Relaxed structures from a DFT study of an O vacancy near the interface of orthorhombic Hf0.5Zr0.5O2(100) on amorphous SiO2

They can include metastable forms and reference structures, such as a clean host or a free molecule. Learned potentials proposed many of the starting structures, and made any amorphous part.

A periodic cell (Hf25O173Si37Zr25, charge -2), relaxed in HSE06:
260
Lattice="11.3069 0 0 0.0483 11.343 0 0 0 25.8547" pbc="T T T"
O 6.458 1.156 0.048
O 9.682 7.979 0.028
O 2.887 5.983 0.149
O 4.94 7.612 0.232
O 4.957 4.171 0.332
O 0.349 6.804 0.337
O 7.243 8.836 0.292
O 2.335 10.9 0.398
Zr 9.138 4.054 0.94
Zr 2.342 1.806 0.992
Hf 1.097 5.001 0.972
Hf 3.553 9.327 1.073
Zr 6.89 10.816 1.103
Hf 10.07 0.675 1.196
Zr 11.278 8.655 1.193
Hf 5.935 2.787 1.282
Zr 4.657 5.819 1.3
Hf 8.242 7.385 1.426
O 4.202 1.645 1.778
O 10.949 3.768 1.884
O 6.585 6.196 1.864
O 1.856 8.446 1.879
O 8.748 10.524 1.853
O 2.036 3.418 2.449
O 5.419 10.103 2.371
O 0.963 1.116 2.486
O 7.656 3.365 2.463
O 3.192 5.604 2.647
O 8.877 5.629 2.632
O 9.95 7.905 2.568
O 6.507 1.051 2.68
O 4.158 7.952 2.659
O 11.044 10.205 2.689
O 9.713 1.622 2.993
O 5.261 4.088 2.97
O 0.724 6.145 2.963
O 3.042 10.712 2.983
O 7.533 8.49 3.097
Zr 4.618 0.498 3.531
Zr 0.264 2.809 3.556
Zr 7.06 5.13 3.629
Zr 2.42 7.338 3.597
Zr 9.277 9.678 3.713
Hf 5.676 8.603 3.93
Hf 1.23 10.902 3.909
Hf 7.93 1.829 4.003
Hf 3.432 4.076 3.989
Hf 10.308 6.291 4.006
O 3.528 1.972 4.455
O 10.343 4.227 4.538
O 5.805 6.529 4.486
O 1.27 8.791 4.513
O 8.102 11.108 4.535
O 0.491 1.271 5.024
O 5.079 10.358 5.006
O 7.295 3.573 5.072
O 2.767 5.815 5.115
O 9.599 8.074 5.08
O 1.691 3.535 5.229
O 8.472 5.825 5.242
O 6.2 1.308 5.322
O 3.957 8.09 5.266
O 10.726 10.374 5.267
O 9.181 2.026 5.736
O 4.688 4.261 5.713
O 0.201 6.526 5.732
O 6.963 8.832 5.706
O 2.477 11.089 5.69
Zr 2.325 1.78 6.237
Zr 4.586 6.35 6.247
Zr 0.093 8.628 6.24
Zr 9.124 4.083 6.267
Zr 6.865 10.893 6.251
Hf 10.378 0.633 6.58
Hf 5.869 2.89 6.641
Hf 1.379 5.127 6.634
Hf 8.138 7.432 6.575
Hf 3.661 9.689 6.575
O 6.43 6.253 7.122
O 1.933 8.583 7.142
O 4.138 1.764 7.187
O 10.953 3.994 7.182
O 8.68 10.854 7.186
O 0.829 1.146 7.581
O 5.405 10.256 7.639
O 7.633 3.45 7.724
O 3.152 5.672 7.689
O 9.902 7.975 7.652
O 8.785 5.705 7.848
O 11.044 10.229 7.817
O 1.996 3.406 7.946
O 4.278 8.001 7.871
O 6.527 1.178 7.98
O 0.77 6.284 8.342
O 7.534 8.587 8.342
O 9.779 1.775 8.421
O 5.255 3.981 8.421
O 3.075 10.849 8.36
Zr 4.743 0.655 8.93
Zr 0.184 2.895 8.926
Zr 6.949 5.24 8.89
Zr 2.505 7.446 8.854
Zr 9.236 9.753 8.861
Hf 1.227 10.841 9.12
Hf 10.221 6.441 9.165
Hf 7.937 1.95 9.332
Hf 3.432 4.061 9.326
Hf 5.711 8.728 9.265
O 5.714 6.634 9.691
O 1.23 8.789 9.66
O 10.336 4.377 9.835
O 3.556 1.988 9.997
O 8.321 11.302 9.987
O 0.665 1.231 10.09
O 9.614 8.18 10.237
O 5.188 10.493 10.228
O 2.745 5.848 10.252
O 7.315 3.731 10.413
O 8.427 5.996 10.399
O 10.73 10.401 10.354
O 6.212 1.482 10.632
O 1.621 3.561 10.638
O 3.902 8.227 10.558
O 4.673 4.33 11.049
O 11.33 6.581 11.01
O 7.024 8.982 10.955
O 9.172 2.24 11.139
O 2.291 10.867 11.117
Zr 4.472 6.427 11.432
Zr 0.133 8.691 11.43
Zr 2.188 1.573 11.494
Zr 9.058 4.302 11.479
Hf 9.972 0.432 11.647
Zr 6.745 10.993 11.664
Hf 1.239 5.284 11.836
Hf 8.24 7.583 11.82
Hf 5.917 3.074 12.089
O 6.399 6.4 12.154
O 1.813 8.277 12.304
Hf 3.355 9.521 12.293
O 10.871 4.013 12.523
O 0.272 1.504 12.587
O 8.453 11.158 12.601
O 3.007 5.844 12.82
O 9.895 8.209 12.881
O 10.955 10.36 12.939
O 3.457 1.03 12.981
O 8.79 5.829 12.991
O 6.077 1.298 13.13
O 5.159 10.427 13.071
O 7.457 3.835 13.233
O 4.63 7.759 13.182
O 1.892 3.288 13.293
Si 0.281 2.88 13.405
O 7.303 8.306 13.534
O 4.538 3.444 13.574
Si 6.12 7.262 13.562
Si 4.785 0.538 13.772
O 0.806 5.87 13.767
Si 10.332 9.306 14.011
Si 7.821 5.181 14.137
O 2.721 9.883 14.179
Si 2.28 6.148 14.307
Si 3.174 3.53 14.384
O 6.498 6.048 14.612
O 0.304 8.764 14.822
O 11.018 2.669 14.858
O 9.205 9.611 15.138
O 2.903 4.917 15.163
O 2.522 7.463 15.192
Si 1.878 8.955 15.17
O 4.766 0.689 15.405
O 2.889 2.392 15.507
O 8.689 5.009 15.493
O 0.361 0.308 15.989
Si 11.063 1.781 16.202
Si 4.129 1.843 16.38
O 9.514 7.365 16.471
O 9.524 1.584 16.648
O 5.102 3.146 16.557
Si 9.22 8.956 16.633
Si 9.4 5.779 16.737
O 1.79 9.569 16.693
O 10.801 5.031 17.063
Si 0.553 10.505 17.151
O 0.555 2.663 17.296
O 7.525 3.068 17.386
O 10.461 9.69 17.392
O 7.805 9.16 17.451
Si 6.059 3.576 17.785
O 3.712 1.396 17.891
Si 8.733 2.172 17.924
Si 11.11 3.834 18.125
O 8.63 5.571 18.126
O 6.104 5.155 18.173
O 0.796 0.005 18.505
O 9.779 3.113 18.736
O 8.141 0.956 18.781
Si 7.106 8.919 18.926
Si 7.342 5.805 19.037
O 5.57 2.748 19.075
O 5.495 9.063 19.221
O 0.706 4.351 19.33
O 7.336 7.38 19.312
Si 4.272 1.839 19.373
O 1.355 6.886 19.711
O 7.826 9.953 19.934
O 0.629 9.358 20.018
Si 0.353 10.931 19.991
Si 8.486 0.053 20.075
O 4.735 0.536 20.178
O 10.106 11.194 20.167
O 3.306 2.648 20.405
O 7.463 5.048 20.447
Si 1.202 5.428 20.399
O 3.129 8.713 20.467
Si 1.59 8.226 20.592
Si 4.734 8.795 20.657
O 2.653 5.059 20.961
O 1.053 0.401 21.141
O 5.1 4.308 21.269
O 8.022 0.839 21.371
O 5.252 7.445 21.381
Si 3.583 3.866 21.481
Si 6.609 4.572 21.741
O 0.202 5.537 21.668
O 5.104 9.945 21.733
Si 4.724 0.174 21.769
O 1.042 7.96 22.091
O 7.277 3.225 22.284
O 3.284 0.415 22.397
Si 1.709 0.642 22.592
O 5.784 1.057 22.593
Si 7.301 1.636 22.562
O 6.526 5.742 22.856
Si 0.458 6.635 22.851
Si 5.501 6.998 22.927
O 1.378 2.132 23.129
O 3.368 3.622 23.066
O 4.108 6.665 23.649
O 10.415 6.769 23.707
O 1.212 10.931 23.691
O 1.645 6.237 23.843
O 6.207 8.182 23.785
O 8.151 1.374 23.886
Si 2.468 2.817 24.167
Si 2.856 6.944 24.682
O 3.205 1.654 24.976
O 2.691 8.469 25.164
Si 10.199 6.437 25.31
Si 5.879 8.646 25.287
Si 1.038 11.117 25.281
Si 8.097 1.641 25.509
O 1.861 3.563 25.516
O 10.721 4.806 25.54
O 5.177 10.067 25.601
O 7.566 3.24 25.739
O 0.461 1.229 25.783
O 8.659 5.882 25.833
O 11.082 10.253 25.824

A periodic cell (Hf50O347Si74Zr50, charge +2), relaxed in HSE06:
521
Lattice="11.3553 11.343 0 -11.2586 11.343 0 0 0 25.8547" pbc="T T T"
O -2.591 17.15 0.009
O -1.561 19.254 0.034
O 2.942 5.955 0.124
O -1.582 8.029 0.07
O -4.629 12.693 0.116
O 2.996 17.366 0.089
O -0.064 21.551 0.077
O 5.001 7.646 0.238
O -6.351 7.695 0.192
O -4.042 8.848 0.188
O 0.001 10.214 0.161
O 6.796 12.442 0.193
O -2.04 13.624 0.155
O 0.387 6.833 0.337
O 7.305 8.86 0.258
O 9.372 13.24 0.289
O -6.011 15.579 0.305
O 0.473 18.156 0.288
O -8.854 10.898 0.361
O 2.511 10.952 0.361
O 5.049 15.568 0.385
O -2.636 11.256 0.487
Zr -2.176 4.155 0.948
Hf 1.12 5.008 0.977
Hf -7.784 9.237 0.974
Hf 3.584 9.274 1.005
Zr 2.484 13.149 0.984
Zr -8.928 13.163 0.974
Hf 1.291 16.403 0.999
Zr -1.98 15.488 1.069
Zr -4.637 10.686 1.181
Zr 0.018 19.898 1.24
Zr 4.672 5.848 1.302
Zr -0.045 8.572 1.341
Zr 6.815 10.703 1.285
Hf -0.792 12.007 1.346
Hf 5.981 14.163 1.343
Zr 4.701 17.229 1.313
Hf -3.09 7.444 1.381
Hf 10.477 11.925 1.441
Hf -5.469 14.106 1.415
Hf -3.044 18.73 1.401
O 8.771 10.759 1.758
O 4.304 13.04 1.812
O -0.391 3.757 1.859
O 1.854 8.59 1.916
O -7.092 12.995 1.854
O -0.238 15.187 1.918
O -4.682 17.613 1.917
O 1.922 19.833 1.867
O -4.741 6.392 1.957
O -6.146 10.074 2.297
O -3.67 14.713 2.28
O 5.272 10.114 2.391
O 0.919 12.402 2.437
O 7.707 14.705 2.427
O 0.884 1.087 2.465
O 1.992 3.396 2.464
O 2.08 14.663 2.52
O 3.095 16.891 2.521
O -2.444 5.616 2.579
O 3.124 5.598 2.597
O -7.158 7.846 2.637
O 4.147 7.908 2.632
O -2.388 16.961 2.64
O -1.406 19.282 2.575
O -1.513 7.936 2.667
O -3.812 9.139 2.71
O -0.686 10.352 2.663
O -4.779 12.28 2.701
O -0.257 21.565 2.713
O 6.518 12.378 2.751
O 0.674 6.251 2.904
O 7.46 8.734 2.944
O -1.554 13.094 2.92
O 0.718 17.627 2.928
O -6.045 15.47 2.965
O 5.313 15.528 2.966
O -1.535 1.65 3.095
O -8.341 10.805 3.089
O 2.97 10.86 3.069
Zr 0.23 2.841 3.623
Zr 2.427 7.354 3.619
Zr -6.733 11.852 3.643
Zr 4.629 11.883 3.632
Zr 2.438 18.691 3.619
Zr -4.239 5.142 3.669
Zr 9.236 9.704 3.738
Zr 0.314 14.195 3.655
Zr -4.23 16.5 3.656
Hf -5.67 8.611 3.889
Hf 3.386 4.112 4.02
Hf -0.997 6.269 4.04
Hf 5.638 8.622 3.955
Zr -2.161 9.58 3.993
Hf -10.096 10.895 4.013
Hf 1.189 10.873 3.977
Hf -3.325 13.194 3.979
Hf 7.983 13.168 4.026
Hf 3.469 15.432 3.994
Hf -0.973 17.678 4.049
O -0.963 4.246 4.525
O -5.4 6.627 4.496
O 5.825 6.573 4.478
O 1.179 8.807 4.451
O 8.104 11.127 4.541
O -3.116 11.23 4.529
O -7.732 13.379 4.49
O 3.603 13.383 4.508
O -0.884 15.622 4.526
O 1.313 20.159 4.51
O 0.503 1.294 5.043
O -6.173 10.327 4.977
O 5.058 10.369 5.028
O 0.518 12.611 4.999
O -3.964 14.92 4.993
O 7.339 14.916 5.048
O 2.758 5.84 5.096
O -1.673 8.012 5.148
O 2.825 17.173 5.059
O -1.692 19.452 5.069
O 1.668 3.568 5.237
O -2.834 5.817 5.228
O -7.317 8.116 5.231
O 3.921 8.112 5.237
O 1.725 14.895 5.241
O -2.795 17.181 5.235
O -0.595 10.346 5.325
O -5.069 12.664 5.314
O -0.545 21.728 5.295
O -4.079 8.913 5.435
O 6.249 12.652 5.352
O 0.227 6.526 5.708
O 6.965 8.846 5.651
O -8.795 11.129 5.71
O 2.432 11.098 5.688
O -2.058 13.415 5.688
O -6.566 15.645 5.692
O 4.762 15.654 5.687
O 0.257 17.906 5.711
O 9.222 13.384 5.753
Zr -2.203 4.077 6.32
Zr 4.568 6.378 6.283
Zr 0.101 8.614 6.326
Zr -4.443 10.944 6.268
Zr 6.856 10.907 6.301
Zr 2.36 13.144 6.295
Zr -8.957 13.166 6.299
Zr -2.152 15.443 6.298
Zr 4.625 17.707 6.274
Zr 0.116 19.989 6.296
Hf -3.182 7.422 6.621
Hf -7.663 9.696 6.609
Hf 3.65 9.714 6.611
Hf -0.917 12 6.615
Hf 10.404 11.991 6.634
Hf -3.153 18.791 6.606
Hf 1.368 5.143 6.676
Hf 5.894 14.245 6.661
Hf -5.424 14.252 6.654
Hf 1.405 16.494 6.659
O -4.888 6.29 7.111
O 1.94 8.587 7.121
O -4.846 17.609 7.108
O 1.976 19.941 7.125
O -0.366 4.01 7.181
O -2.636 10.872 7.17
O 8.672 10.864 7.19
O -7.128 13.121 7.189
O 4.17 13.121 7.195
O -0.322 15.37 7.171
O 0.827 1.148 7.6
O -5.891 10.253 7.592
O 0.855 12.505 7.573
O -1.37 19.317 7.642
O 3.147 5.689 7.682
O -1.414 7.968 7.664
O 5.4 10.266 7.652
O -3.648 14.804 7.68
O 7.661 14.801 7.71
O 3.183 17.039 7.654
O -2.542 5.711 7.847
O -0.286 10.239 7.845
O -2.499 17.057 7.847
O -0.229 21.58 7.842
O 1.986 3.414 7.945
O -7.038 8.004 7.851
O 4.272 8.014 7.85
O 2.028 14.764 7.938
O -4.739 12.526 7.959
O 6.56 12.533 7.988
O -3.807 8.618 8.25
O 0.76 6.309 8.333
O 7.514 8.602 8.311
O 3.058 10.864 8.346
O 0.805 17.643 8.33
O -1.537 1.791 8.417
O -8.228 10.84 8.365
O -1.5 13.143 8.385
O -6.019 15.323 8.41
O 5.283 15.341 8.405
Zr -4.371 5.231 8.925
Zr 2.514 7.451 8.893
Zr -2.087 9.759 8.894
Zr 9.221 9.757 8.901
Zr -4.324 16.583 8.915
Zr 2.55 18.794 8.88
Zr 0.181 2.898 8.966
Zr -6.514 12.009 8.955
Zr 4.795 12.003 8.973
Zr 0.224 14.25 8.95
Hf -1.09 6.431 9.198
Hf -10.077 10.839 9.16
Hf 1.219 10.842 9.153
Hf -1.05 17.777 9.184
Hf -5.605 8.721 9.278
Hf 5.703 8.727 9.293
Hf -3.331 13.292 9.348
Hf 3.428 4.049 9.366
Hf 7.979 13.284 9.363
Hf 3.471 15.39 9.36
O 1.217 8.79 9.643
O 1.265 20.131 9.649
O -5.592 6.637 9.675
O 5.704 6.635 9.677
O -0.98 4.375 9.835
O -0.941 15.72 9.823
O -3 11.307 9.955
O 8.305 11.3 9.974
O -7.716 13.327 9.995
O 3.589 13.334 9.998
O 0.644 1.235 10.107
O 0.688 12.585 10.088
O -1.706 8.178 10.225
O -6.121 10.488 10.208
O 5.163 10.49 10.244
O 2.788 17.189 10.238
O -1.654 19.518 10.229
O 2.734 5.846 10.25
O -2.887 5.988 10.402
O -0.592 10.4 10.368
O -3.95 15.07 10.394
O 7.359 15.068 10.403
O -2.842 17.334 10.404
O -0.538 21.742 10.374
O -7.406 8.222 10.53
O 3.894 8.221 10.534
O 1.617 3.559 10.635
O -5.061 12.818 10.619
O 6.246 12.816 10.637
O 1.66 14.906 10.626
O -4.264 8.982 10.898
O 7.03 8.984 10.928
O 0.014 6.578 11.013
O -6.589 15.674 11.044
O 4.723 15.675 11.039
O 0.061 17.917 11.004
O -2.142 2.231 11.144
O -9.03 10.866 11.119
O 2.262 10.867 11.111
O -2.094 13.577 11.126
Zr 4.454 6.43 11.449
Zr 4.504 17.771 11.441
Zr -2.263 4.295 11.505
Zr 0.129 8.69 11.45
Zr -9.08 12.911 11.527
Zr 2.222 12.91 11.519
Zr -2.219 15.643 11.498
Zr 0.173 20.026 11.45
Zr -4.574 10.986 11.672
Zr 6.736 10.983 11.693
Hf -1.278 11.775 11.671
Hf 10.035 11.772 11.684
Hf -3.071 7.583 11.832
Hf -3.026 18.922 11.838
Hf 1.228 5.284 11.865
Hf 1.278 16.629 11.855
O -4.924 6.414 12.143
O 6.38 6.413 12.147
Hf -5.355 14.413 12.119
Hf 5.951 14.41 12.122
O 1.821 8.266 12.277
Hf -7.962 9.517 12.327
Hf 3.346 9.533 12.33
O 1.867 19.597 12.276
O -0.441 4.006 12.525
O -0.394 15.353 12.512
O 0.275 1.502 12.605
O -2.863 11.147 12.579
O 8.448 11.15 12.597
O 0.319 12.848 12.587
O 3.004 5.842 12.829
O 3.057 17.179 12.823
O -1.414 8.208 12.876
O -0.353 10.353 12.947
O -1.365 19.541 12.879
O -2.528 5.833 12.986
O 3.507 12.335 12.963
O -7.796 12.357 12.976
O -2.483 17.171 12.995
O -0.306 21.687 12.955
O -6.145 10.422 13.066
O 5.168 10.413 13.085
O -5.182 12.632 13.126
O 6.119 12.632 13.14
O -6.691 7.773 13.166
O 4.615 7.775 13.169
O -3.809 15.184 13.221
O 7.498 15.188 13.222
O 1.894 3.29 13.285
O 1.938 14.629 13.272
Si 0.282 2.884 13.425
Si 0.325 14.228 13.409
O -4.026 8.334 13.499
O 7.286 8.322 13.515
Si -5.199 7.277 13.557
Si 6.105 7.273 13.564
O -6.729 14.781 13.571
O 4.568 14.772 13.563
O 0.805 5.868 13.777
Si -6.47 11.873 13.785
Si 4.831 11.866 13.79
O 0.856 17.207 13.77
Si -0.974 9.296 14.026
Si -0.924 20.625 14.032
Si -3.492 5.188 14.146
O -8.601 9.873 14.18
O 2.702 9.877 14.185
Si -3.449 16.525 14.153
Si 2.28 6.144 14.328
Si 2.331 17.48 14.32
Si 3.168 3.523 14.397
Si 3.208 14.859 14.389
O -4.811 6.068 14.603
O -4.774 17.4 14.604
O 0.308 8.739 14.813
O 0.363 20.071 14.813
O -0.271 2.675 14.875
O -0.234 14.01 14.854
O -2.108 9.599 15.135
O 2.902 4.908 15.172
O 2.533 7.462 15.197
Si 1.871 8.947 15.196
O 9.206 9.567 15.15
O 2.946 16.243 15.166
O 2.59 18.798 15.189
Si 1.927 20.281 15.189
O -6.495 12.027 15.409
O 4.792 12.012 15.413
O -2.616 4.997 15.482
O -8.377 13.715 15.498
O 2.912 13.704 15.482
O -2.591 16.337 15.502
O -10.9 11.637 15.996
O 0.394 11.621 15.978
Si -0.245 1.768 16.213
Si -0.203 13.098 16.187
Si -7.145 13.174 16.392
Si 4.14 13.166 16.383
O -1.792 7.352 16.454
O -1.708 18.666 16.479
Si -2.096 8.94 16.634
O -1.753 12.921 16.592
O 9.56 12.925 16.615
O -6.182 14.482 16.578
O 5.112 14.467 16.55
Si -2.02 20.252 16.649
Si -1.903 5.768 16.732
O 1.777 9.56 16.71
O 1.841 20.898 16.7
Si -1.855 17.085 16.753
O -0.511 5.012 17.071
O -0.463 16.316 17.054
Si 0.534 10.496 17.161
Si 0.604 21.836 17.159
O 0.546 2.64 17.318
O 0.604 13.958 17.288
O -3.516 9.145 17.435
O -0.859 9.673 17.397
O -3.755 14.374 17.387
O 7.539 14.379 17.372
O -0.79 21.013 17.398
O 7.823 9.077 17.462
Si -5.212 14.89 17.807
Si 6.077 14.891 17.777
O -7.578 12.721 17.894
O 3.702 12.731 17.887
Si -2.536 13.474 17.886
Si 8.76 13.492 17.893
Si -0.22 3.811 18.136
O -2.699 5.561 18.102
Si -0.159 15.12 18.116
O -2.62 16.873 18.145
O -5.148 16.458 18.229
O 6.122 16.47 18.155
O -10.447 11.325 18.516
O 0.807 11.349 18.514
O -1.562 3.09 18.724
O -3.1 12.219 18.708
O 8.185 12.243 18.722
O -1.491 14.395 18.721
Si 7.146 8.849 18.942
Si -4.236 8.902 18.895
Si -3.993 5.792 18.998
O -5.703 14.045 19.09
O 5.585 14.061 19.07
Si -3.894 17.089 19.082
O 5.537 9.019 19.218
O -5.852 9.059 19.164
O -4.019 7.363 19.285
O 0.742 15.632 19.325
O 0.675 4.322 19.353
Si -7.016 13.156 19.373
Si 4.276 13.164 19.361
O -3.892 18.662 19.382
O 1.335 6.872 19.704
O 1.323 18.202 19.677
O -3.534 9.927 19.93
O 7.88 9.898 19.929
O 0.669 9.361 20.037
Si 0.335 10.919 20
Si -2.786 11.351 20.025
Si 8.541 11.363 20.021
O 0.615 20.685 20.043
Si 0.396 22.265 19.994
O -1.226 11.117 20.197
O 10.115 11.248 20.187
O -6.576 11.846 20.181
O 4.713 11.839 20.151
O -3.85 5.033 20.409
Si 1.201 5.413 20.389
O -8.226 8.67 20.4
O 3.162 8.663 20.441
O -7.969 13.97 20.42
O 3.334 13.974 20.421
Si 1.216 16.74 20.363
O -3.766 16.294 20.486
Si 1.618 8.208 20.573
Si -6.623 8.764 20.58
Si 4.761 8.756 20.636
Si 1.591 19.538 20.552
O 2.671 5.062 20.934
O 2.678 16.413 20.934
O -10.181 11.715 21.15
O 1.051 11.759 21.166
O 5.125 15.668 21.249
O -6.084 7.411 21.296
O -3.25 12.217 21.283
O 8.021 12.161 21.299
O -6.137 15.583 21.319
O 5.283 7.41 21.375
Si 3.58 3.859 21.465
Si 3.61 15.223 21.45
O 0.225 16.828 21.649
O 0.223 5.524 21.684
O -6.272 9.883 21.702
O 5.108 9.914 21.72
Si 4.736 11.475 21.731
Si 6.642 15.923 21.689
Si -6.562 11.457 21.754
Si -4.627 15.851 21.782
O 1.103 7.948 22.094
O 1.092 19.255 22.074
O 7.29 14.568 22.255
O 3.317 11.703 22.418
Si 7.284 12.974 22.439
O -3.991 14.511 22.435
O -7.959 11.737 22.468
O 5.783 12.394 22.549
Si -3.975 12.898 22.518
Si -9.541 11.939 22.595
Si 1.749 11.957 22.592
O -5.469 12.3 22.593
O -4.774 5.75 22.814
Si 0.484 6.639 22.834
Si -5.808 6.995 22.831
Si 0.497 17.93 22.808
Si 5.541 6.97 22.907
O -4.705 17.047 22.88
O 3.324 3.649 23.061
O 3.396 15.002 23.052
O 1.394 2.06 23.211
O 1.459 13.425 23.216
O 4.148 6.653 23.649
O 4.17 18.017 23.592
O -0.863 6.817 23.711
O -5.112 8.203 23.687
O -10.087 10.861 23.69
O 1.226 10.877 23.702
O -0.844 18.062 23.696
O 6.245 8.168 23.767
O -3.119 12.466 23.841
O 8.126 12.724 23.806
O 1.685 17.532 23.816
O 1.646 6.219 23.861
Si 2.487 2.823 24.169
Si 2.563 14.181 24.173
Si 2.884 6.912 24.643
Si 2.906 18.276 24.581
O 3.388 13.093 25.017
O -7.938 13.109 25.05
O 2.745 19.806 25.082
O 2.74 8.437 25.165
Si -5.401 8.673 25.176
Si 5.936 8.666 25.248
Si -1.074 6.494 25.297
Si -10.184 11.043 25.272
Si 1.177 11.059 25.285
Si 7.994 13.259 25.293
Si -1.018 17.746 25.288
Si -3.105 12.561 25.425
O 1.83 3.558 25.529
O -6.033 10.142 25.548
O -0.605 4.854 25.561
O 5.253 10.091 25.621
O 7.529 14.77 25.641
O 1.95 14.908 25.563
O -0.487 16.157 25.592
O 0.571 1.169 25.791
O -2.643 5.955 25.837
O 0.612 12.538 25.763
